Relaxed structures from a DFT study of Zn at the Σ3 (112)[1-10] symmetric tilt grain boundary in bcc Mo

They can include metastable forms and reference structures, such as a clean host or a free molecule. Learned potentials proposed many of the starting structures, and made any amorphous part.

A periodic cell (119 Mo and 1 Zn atoms), relaxed in r2SCAN with the first 18 atoms held:
120
Lattice="8.9117 0 0 4.4559 8.186 0 0 0 25.8702" pbc="T T T"
Mo 2.228 0.467 0
Mo 6.684 0.467 0
Mo 2.228 3.196 0
Mo 6.684 3.196 0
Mo 6.684 5.924 0
Mo 11.14 5.924 0
Mo 4.456 2.271 1.358
Mo 8.912 2.271 1.358
Mo 4.456 5 1.358
Mo 8.912 5 1.358
Mo 4.456 7.728 1.358
Mo 8.912 7.728 1.358
Mo 4.456 2.271 24.513
Mo 8.912 2.271 24.513
Mo 4.456 5 24.513
Mo 8.912 5 24.513
Mo 4.456 7.728 24.513
Mo 8.912 7.728 24.513
Mo 2.226 1.377 2.615
Mo 6.683 1.377 2.615
Mo 6.682 4.105 2.613
Mo 11.137 4.105 2.614
Mo 6.683 6.835 2.613
Mo 11.137 6.834 2.612
Mo 4.452 0.457 3.901
Mo 8.908 0.455 3.905
Mo 4.452 3.184 3.902
Mo 8.908 3.188 3.901
Mo 4.452 5.912 3.899
Mo 8.908 5.91 3.905
Mo 2.22 2.284 5.184
Mo 6.681 2.285 5.184
Mo 6.677 5.015 5.184
Mo 11.136 5.016 5.183
Mo 6.679 7.741 5.184
Mo 11.133 7.74 5.185
Mo 4.45 1.381 6.479
Mo 8.906 1.384 6.466
Mo 4.45 4.111 6.477
Mo 8.906 4.099 6.49
Mo 4.451 6.84 6.473
Mo 8.907 6.836 6.471
Mo 2.23 0.481 7.762
Mo 6.671 0.481 7.762
Mo 2.213 3.213 7.762
Mo 6.687 3.212 7.763
Mo 6.683 5.934 7.763
Mo 11.129 5.933 7.764
Mo 4.449 2.313 9.04
Mo 4.449 5.024 9.047
Mo 4.447 7.744 9.009
Mo 8.905 7.753 9.046
Mo 8.905 2.271 9.093
Mo 8.904 5.052 9.058
Mo 2.242 1.394 10.32
Mo 6.652 1.394 10.321
Mo 6.676 4.116 10.328
Mo 11.131 4.115 10.329
Mo 6.636 6.857 10.351
Mo 11.169 6.855 10.352
Mo 4.446 0.486 11.56
Zn 8.902 0.502 11.553
Mo 4.445 3.231 11.589
Mo 8.902 3.256 11.585
Mo 4.446 5.924 11.589
Mo 8.902 5.957 11.588
Mo 2.196 2.248 12.912
Mo 6.692 2.246 12.91
Mo 6.674 4.984 12.952
Mo 11.126 4.984 12.952
Mo 6.675 7.696 12.955
Mo 11.125 7.697 12.954
Mo 8.9 0.425 14.239
Mo 4.444 0.422 14.276
Mo 4.445 3.142 14.284
Mo 8.901 3.168 14.297
Mo 4.444 5.879 14.306
Mo 8.9 5.892 14.295
Mo 2.211 1.337 15.547
Mo 6.68 1.336 15.546
Mo 2.217 4.062 15.549
Mo 6.674 4.061 15.548
Mo 6.673 6.794 15.541
Mo 11.13 6.794 15.542
Mo 4.447 2.253 16.819
Mo 8.903 2.253 16.817
Mo 4.448 4.984 16.832
Mo 8.903 4.991 16.835
Mo 4.447 7.714 16.818
Mo 8.904 7.72 16.826
Mo 2.221 0.441 18.108
Mo 6.677 0.441 18.109
Mo 2.219 3.169 18.112
Mo 6.678 3.169 18.112
Mo 6.675 5.898 18.109
Mo 11.134 5.898 18.11
Mo 8.905 1.346 19.399
Mo 4.449 1.351 19.398
Mo 4.45 4.076 19.398
Mo 8.905 4.076 19.397
Mo 4.45 6.809 19.402
Mo 8.905 6.809 19.402
Mo 2.221 2.259 20.691
Mo 6.679 2.259 20.691
Mo 6.679 4.989 20.693
Mo 11.134 4.989 20.693
Mo 6.678 7.716 20.692
Mo 11.134 7.716 20.692
Mo 4.452 0.439 21.973
Mo 8.908 0.441 21.972
Mo 4.452 3.168 21.972
Mo 8.908 3.167 21.972
Mo 4.452 5.895 21.97
Mo 8.907 5.895 21.971
Mo 2.227 1.367 23.258
Mo 6.682 1.366 23.258
Mo 6.682 4.095 23.258
Mo 11.138 4.095 23.259
Mo 6.682 6.824 23.258
Mo 11.138 6.825 23.258

A periodic cell (119 Mo and 1 Zn atoms), relaxed in r2SCAN with the first 18 atoms held:
120
Lattice="8.9117 0 0 4.4559 8.186 0 0 0 25.8702" pbc="T T T"
Mo 2.228 0.467 0
Mo 6.684 0.467 0
Mo 2.228 3.196 0
Mo 6.684 3.196 0
Mo 6.684 5.924 0
Mo 11.14 5.924 0
Mo 4.456 2.271 1.358
Mo 8.912 2.271 1.358
Mo 4.456 5 1.358
Mo 8.912 5 1.358
Mo 4.456 7.728 1.358
Mo 8.912 7.728 1.358
Mo 4.456 2.271 24.513
Mo 8.912 2.271 24.513
Mo 4.456 5 24.513
Mo 8.912 5 24.513
Mo 4.456 7.728 24.513
Mo 8.912 7.728 24.513
Mo 2.227 1.367 2.617
Mo 6.683 1.371 2.614
Mo 6.683 4.099 2.614
Mo 11.139 4.101 2.615
Mo 6.683 6.826 2.613
Mo 11.139 6.826 2.619
Mo 4.453 0.444 3.903
Mo 8.91 0.445 3.902
Mo 4.451 3.175 3.899
Mo 8.911 3.175 3.9
Mo 4.456 5.906 3.899
Mo 8.906 5.905 3.9
Mo 2.223 2.267 5.173
Mo 6.679 2.265 5.186
Mo 6.68 4.994 5.187
Mo 11.136 4.986 5.192
Mo 6.68 7.724 5.185
Mo 11.135 7.721 5.179
Mo 4.458 1.36 6.467
Mo 8.901 1.359 6.468
Mo 4.444 4.092 6.466
Mo 8.915 4.093 6.466
Mo 4.447 6.812 6.471
Mo 8.912 6.812 6.471
Mo 2.222 0.442 7.728
Mo 6.68 0.437 7.76
Mo 2.224 3.155 7.791
Mo 6.679 3.18 7.76
Mo 6.679 5.896 7.764
Mo 11.135 5.93 7.771
Mo 4.48 2.279 9.021
Mo 8.876 2.278 9.021
Mo 4.449 4.998 9.037
Mo 8.906 4.998 9.037
Mo 4.485 7.747 9.064
Mo 8.87 7.748 9.063
Mo 6.676 1.335 10.322
Zn 2.221 1.353 10.329
Mo 6.677 4.065 10.333
Mo 11.131 4.103 10.312
Mo 6.676 6.765 10.325
Mo 11.132 6.795 10.327
Mo 4.468 0.415 11.599
Mo 8.881 0.415 11.596
Mo 4.414 3.136 11.553
Mo 8.935 3.134 11.554
Mo 4.444 5.889 11.584
Mo 8.905 5.889 11.583
Mo 2.218 2.278 12.943
Mo 6.673 2.264 12.931
Mo 6.672 4.969 12.928
Mo 11.128 4.992 12.935
Mo 6.672 7.721 12.906
Mo 11.13 7.713 12.933
Mo 4.446 0.475 14.294
Mo 8.902 0.476 14.293
Mo 4.444 3.202 14.286
Mo 8.904 3.205 14.286
Mo 4.446 5.929 14.292
Mo 8.901 5.929 14.292
Mo 2.219 1.365 15.54
Mo 6.675 1.368 15.535
Mo 6.675 4.093 15.543
Mo 11.131 4.096 15.545
Mo 6.675 6.829 15.535
Mo 11.132 6.825 15.547
Mo 4.448 2.294 16.828
Mo 8.906 2.294 16.828
Mo 4.452 5.023 16.828
Mo 8.903 5.022 16.827
Mo 4.45 7.752 16.828
Mo 8.904 7.752 16.828
Mo 2.223 0.467 18.108
Mo 6.678 0.467 18.108
Mo 2.222 3.194 18.108
Mo 6.678 3.195 18.109
Mo 6.678 5.924 18.109
Mo 11.134 5.923 18.111
Mo 4.45 1.372 19.402
Mo 8.907 1.372 19.402
Mo 4.451 4.101 19.401
Mo 8.906 4.102 19.401
Mo 4.452 6.829 19.401
Mo 8.906 6.828 19.401
Mo 2.224 2.277 20.691
Mo 6.68 2.277 20.692
Mo 6.68 5.006 20.691
Mo 11.136 5.006 20.691
Mo 6.679 7.734 20.691
Mo 11.135 7.735 20.691
Mo 4.453 0.451 21.971
Mo 8.91 0.451 21.972
Mo 4.453 3.18 21.972
Mo 8.908 3.18 21.972
Mo 4.453 5.909 21.971
Mo 8.909 5.909 21.972
Mo 2.227 1.374 23.258
Mo 6.683 1.373 23.258
Mo 6.683 4.101 23.258
Mo 11.139 4.102 23.258
Mo 6.683 6.83 23.259
Mo 11.139 6.831 23.259

A periodic cell (119 Mo and 1 Zn atoms), relaxed in r2SCAN with the first 18 atoms held:
120
Lattice="8.9117 0 0 4.4559 8.186 0 0 0 25.8702" pbc="T T T"
Mo 2.228 0.467 0
Mo 6.684 0.467 0
Mo 2.228 3.196 0
Mo 6.684 3.196 0
Mo 6.684 5.924 0
Mo 11.14 5.924 0
Mo 4.456 2.271 1.358
Mo 8.912 2.271 1.358
Mo 4.456 5 1.358
Mo 8.912 5 1.358
Mo 4.456 7.728 1.358
Mo 8.912 7.728 1.358
Mo 4.456 2.271 24.513
Mo 8.912 2.271 24.513
Mo 4.456 5 24.513
Mo 8.912 5 24.513
Mo 4.456 7.728 24.513
Mo 8.912 7.728 24.513
Mo 2.228 1.373 2.613
Mo 6.683 1.372 2.613
Mo 6.683 4.101 2.612
Mo 11.139 4.101 2.612
Mo 6.683 6.83 2.614
Mo 11.139 6.829 2.613
Mo 4.454 0.449 3.898
Mo 8.908 0.448 3.897
Mo 4.454 3.177 3.901
Mo 8.91 3.177 3.9
Mo 4.453 5.905 3.899
Mo 8.91 5.905 3.898
Mo 2.223 2.27 5.181
Mo 6.68 2.273 5.182
Mo 6.681 5 5.181
Mo 11.136 5.003 5.182
Mo 6.68 7.728 5.18
Mo 11.136 7.729 5.184
Mo 4.453 1.368 6.474
Mo 8.908 1.368 6.474
Mo 4.451 4.097 6.471
Mo 8.91 4.097 6.47
Mo 4.456 6.827 6.471
Mo 8.906 6.827 6.471
Mo 2.225 0.46 7.757
Mo 6.681 0.459 7.76
Mo 2.225 3.193 7.76
Mo 6.68 3.189 7.768
Mo 6.681 5.916 7.767
Mo 11.136 5.914 7.775
Mo 4.456 2.284 9.037
Mo 8.903 2.284 9.037
Mo 4.445 5.016 9.04
Mo 8.913 5.015 9.04
Mo 4.451 7.742 9.047
Mo 8.907 7.743 9.047
Mo 2.22 1.361 10.308
Mo 6.678 1.357 10.333
Mo 2.222 4.07 10.341
Mo 6.678 4.084 10.329
Mo 6.678 6.807 10.327
Mo 11.133 6.831 10.339
Mo 4.421 0.476 11.599
Mo 8.931 0.475 11.598
Mo 4.453 3.194 11.582
Mo 8.899 3.195 11.584
Mo 4.444 5.915 11.575
Mo 8.909 5.916 11.575
Zn 2.22 2.178 12.937
Mo 6.675 2.244 12.939
Mo 6.675 4.991 12.938
Mo 11.129 4.982 12.938
Mo 6.674 7.628 12.939
Mo 11.132 7.723 12.938
Mo 4.42 0.463 14.273
Mo 8.93 0.463 14.274
Mo 4.454 3.182 14.289
Mo 8.898 3.18 14.288
Mo 4.442 5.903 14.295
Mo 8.908 5.904 14.295
Mo 6.677 1.348 15.541
Mo 2.22 4.061 15.529
Mo 6.677 4.077 15.545
Mo 6.677 6.799 15.547
Mo 11.133 6.823 15.533
Mo 2.22 1.352 15.566
Mo 4.456 2.276 16.835
Mo 8.902 2.276 16.836
Mo 4.444 5.008 16.832
Mo 8.914 5.007 16.832
Mo 4.451 7.734 16.826
Mo 8.907 7.734 16.826
Mo 2.225 0.453 18.115
Mo 6.679 0.451 18.112
Mo 2.224 3.185 18.112
Mo 6.68 3.182 18.104
Mo 6.68 5.908 18.106
Mo 11.135 5.907 18.095
Mo 4.453 1.363 19.397
Mo 8.908 1.363 19.397
Mo 4.451 4.091 19.401
Mo 8.909 4.091 19.401
Mo 4.456 6.822 19.401
Mo 8.905 6.821 19.4
Mo 2.224 2.266 20.69
Mo 6.681 2.27 20.691
Mo 6.681 4.997 20.691
Mo 11.136 5 20.69
Mo 6.681 7.724 20.692
Mo 11.136 7.726 20.688
Mo 4.454 0.445 21.973
Mo 8.909 0.445 21.974
Mo 4.454 3.174 21.97
Mo 8.91 3.174 21.971
Mo 4.453 5.902 21.972
Mo 8.909 5.902 21.973
Mo 2.228 1.371 23.258
Mo 6.684 1.37 23.258
Mo 6.683 4.099 23.259
Mo 11.139 4.099 23.258
Mo 6.683 6.828 23.257
Mo 11.139 6.827 23.258

A slab (119 Mo and 1 Zn atoms), relaxed in r2SCAN with the first 18 atoms held:
120
Lattice="8.9117 0 0 4.4559 8.186 0 0 0 37.14" pbc="T T F"
Mo 4.454 2.361 16.59
Mo 8.91 2.361 16.59
Mo 4.454 5.09 16.59
Mo 8.91 5.09 16.59
Mo 4.454 7.818 16.59
Mo 8.91 7.818 16.59
Mo 2.226 0.507 17.919
Mo 6.682 0.507 17.919
Mo 2.226 3.236 17.919
Mo 6.682 3.236 17.919
Mo 6.682 5.965 17.919
Mo 11.138 5.965 17.919
Mo 4.454 2.205 19.281
Mo 8.91 2.205 19.281
Mo 4.454 4.934 19.281
Mo 8.91 4.934 19.281
Mo 4.454 7.663 19.281
Mo 8.91 7.663 19.281
Zn 8.906 0.465 6.428
Mo 4.453 0.474 6.514
Mo 4.45 3.187 6.519
Mo 8.907 3.249 6.526
Mo 4.453 5.836 6.523
Mo 8.907 6.016 6.528
Mo 2.258 1.443 7.604
Mo 6.645 1.443 7.605
Mo 6.709 4.145 7.596
Mo 11.106 4.145 7.596
Mo 6.617 6.894 7.58
Mo 11.199 6.893 7.58
Mo 8.91 2.359 8.846
Mo 4.452 2.388 8.893
Mo 4.454 5.088 8.874
Mo 8.909 5.155 8.872
Mo 4.452 7.825 8.943
Mo 8.909 7.844 8.883
Mo 2.224 0.55 10.163
Mo 6.683 0.551 10.162
Mo 2.213 3.277 10.166
Mo 6.694 3.277 10.167
Mo 6.689 5.999 10.159
Mo 11.13 5.998 10.159
Mo 4.454 1.443 11.481
Mo 8.91 1.454 11.495
Mo 4.454 4.177 11.482
Mo 8.91 4.17 11.471
Mo 4.454 6.912 11.466
Mo 8.91 6.908 11.491
Mo 6.681 7.799 12.749
Mo 11.138 7.799 12.749
Mo 2.222 2.343 12.755
Mo 6.685 2.344 12.754
Mo 6.678 5.078 12.754
Mo 11.143 5.078 12.755
Mo 4.454 0.537 14.036
Mo 8.909 0.53 14.03
Mo 4.454 3.264 14.034
Mo 8.91 3.269 14.036
Mo 4.454 5.991 14.041
Mo 8.91 5.992 14.031
Mo 2.226 1.452 15.311
Mo 6.683 1.452 15.311
Mo 6.682 4.18 15.314
Mo 11.137 4.179 15.313
Mo 6.684 6.91 15.316
Mo 11.137 6.909 15.315
Mo 2.226 1.325 20.534
Mo 6.683 1.325 20.534
Mo 2.227 4.054 20.534
Mo 6.683 4.054 20.534
Mo 6.683 6.783 20.534
Mo 11.138 6.783 20.534
Mo 4.455 0.398 21.832
Mo 8.911 0.398 21.832
Mo 4.455 3.126 21.832
Mo 8.911 3.126 21.832
Mo 4.455 5.855 21.831
Mo 8.911 5.856 21.832
Mo 2.228 2.227 23.103
Mo 6.684 2.227 23.103
Mo 6.684 4.956 23.103
Mo 11.139 4.956 23.103
Mo 6.683 7.684 23.103
Mo 11.14 7.684 23.103
Mo 4.456 1.304 24.397
Mo 8.912 1.304 24.397
Mo 4.456 4.032 24.397
Mo 8.912 4.032 24.397
Mo 4.456 6.761 24.397
Mo 8.912 6.761 24.397
Mo 2.228 0.409 25.66
Mo 6.684 0.409 25.66
Mo 2.228 3.137 25.66
Mo 6.684 3.137 25.66
Mo 6.684 5.866 25.66
Mo 11.14 5.866 25.66
Mo 4.456 2.236 26.988
Mo 8.912 2.236 26.988
Mo 4.456 4.964 26.988
Mo 8.912 4.964 26.988
Mo 4.456 7.693 26.988
Mo 8.912 7.693 26.988
Mo 2.228 1.353 28.266
Mo 6.684 1.353 28.266
Mo 2.228 4.081 28.266
Mo 6.684 4.081 28.266
Mo 6.684 6.81 28.266
Mo 11.14 6.81 28.266
Mo 4.456 0.368 29.558
Mo 8.912 0.368 29.557
Mo 4.456 3.097 29.558
Mo 8.911 3.097 29.558
Mo 4.456 5.826 29.558
Mo 8.912 5.826 29.558
Mo 2.228 2.174 30.635
Mo 6.684 2.174 30.635
Mo 6.684 4.902 30.635
Mo 11.14 4.902 30.635
Mo 6.684 7.631 30.635
Mo 11.14 7.631 30.635

A slab (120 Mo and 1 Zn atoms), relaxed in r2SCAN with the first 18 atoms held:
121
Lattice="8.9117 0 0 4.4559 8.186 0 0 0 37.14" pbc="T T F"
Mo 4.454 2.361 16.59
Mo 8.91 2.361 16.59
Mo 4.454 5.09 16.59
Mo 8.91 5.09 16.59
Mo 4.454 7.818 16.59
Mo 8.91 7.818 16.59
Mo 2.226 0.507 17.919
Mo 6.682 0.507 17.919
Mo 2.226 3.236 17.919
Mo 6.682 3.236 17.919
Mo 6.682 5.965 17.919
Mo 11.138 5.965 17.919
Mo 4.454 2.205 19.281
Mo 8.91 2.205 19.281
Mo 4.454 4.934 19.281
Mo 8.91 4.934 19.281
Mo 4.454 7.663 19.281
Mo 8.91 7.663 19.281
Zn 2.225 2.285 5.23
Mo 4.408 0.517 6.485
Mo 8.952 0.516 6.486
Mo 4.46 3.212 6.492
Mo 8.896 3.211 6.492
Mo 4.468 5.951 6.509
Mo 8.892 5.951 6.51
Mo 11.134 4.147 7.547
Mo 6.679 1.4 7.567
Mo 6.68 4.137 7.596
Mo 6.679 6.844 7.607
Mo 11.135 6.882 7.58
Mo 2.224 1.377 7.655
Mo 4.454 2.392 8.885
Mo 8.907 2.391 8.885
Mo 4.45 5.121 8.881
Mo 8.912 5.121 8.881
Mo 4.439 7.839 8.891
Mo 8.922 7.839 8.891
Mo 2.226 0.535 10.169
Mo 6.682 0.542 10.153
Mo 2.225 3.281 10.167
Mo 6.682 3.269 10.158
Mo 6.681 5.999 10.165
Mo 11.137 5.995 10.152
Mo 4.452 1.451 11.486
Mo 8.91 1.452 11.486
Mo 4.453 4.179 11.486
Mo 8.911 4.179 11.486
Mo 4.451 6.908 11.481
Mo 8.913 6.908 11.482
Mo 11.137 7.8 12.75
Mo 2.225 2.342 12.751
Mo 6.681 2.34 12.754
Mo 6.681 5.067 12.754
Mo 11.137 5.073 12.754
Mo 6.681 7.797 12.757
Mo 4.454 0.534 14.035
Mo 8.91 0.535 14.034
Mo 4.452 3.264 14.036
Mo 8.911 3.264 14.036
Mo 4.452 5.991 14.04
Mo 8.911 5.992 14.04
Mo 2.226 1.45 15.315
Mo 6.682 1.45 15.313
Mo 6.682 4.179 15.312
Mo 11.138 4.178 15.313
Mo 6.682 6.908 15.313
Mo 11.138 6.908 15.313
Mo 2.227 1.326 20.534
Mo 6.683 1.326 20.534
Mo 2.227 4.054 20.534
Mo 6.683 4.055 20.534
Mo 6.683 6.784 20.533
Mo 11.139 6.784 20.534
Mo 4.455 0.399 21.832
Mo 8.911 0.399 21.832
Mo 4.455 3.127 21.832
Mo 8.911 3.127 21.832
Mo 4.455 5.856 21.832
Mo 8.911 5.856 21.832
Mo 2.228 2.228 23.103
Mo 6.684 2.228 23.103
Mo 6.684 4.956 23.103
Mo 11.14 4.956 23.103
Mo 6.684 7.685 23.103
Mo 11.14 7.685 23.103
Mo 4.457 1.304 24.396
Mo 8.912 1.304 24.396
Mo 4.457 4.033 24.396
Mo 8.912 4.033 24.396
Mo 4.457 6.762 24.396
Mo 8.912 6.762 24.396
Mo 2.229 0.409 25.659
Mo 6.684 0.409 25.659
Mo 2.229 3.138 25.659
Mo 6.684 3.138 25.659
Mo 6.684 5.867 25.659
Mo 11.14 5.867 25.659
Mo 4.456 2.236 26.987
Mo 8.912 2.236 26.987
Mo 4.456 4.965 26.987
Mo 8.912 4.965 26.987
Mo 4.456 7.694 26.987
Mo 8.912 7.694 26.987
Mo 2.229 1.353 28.264
Mo 6.685 1.353 28.264
Mo 2.229 4.082 28.264
Mo 6.685 4.082 28.264
Mo 6.685 6.811 28.264
Mo 11.141 6.811 28.264
Mo 4.456 0.369 29.556
Mo 8.912 0.369 29.556
Mo 4.456 3.098 29.556
Mo 8.912 3.098 29.556
Mo 4.456 5.827 29.556
Mo 8.912 5.827 29.556
Mo 2.229 2.174 30.633
Mo 6.685 2.175 30.633
Mo 6.685 4.903 30.633
Mo 11.141 4.903 30.633
Mo 6.685 7.632 30.633
Mo 11.141 7.632 30.633
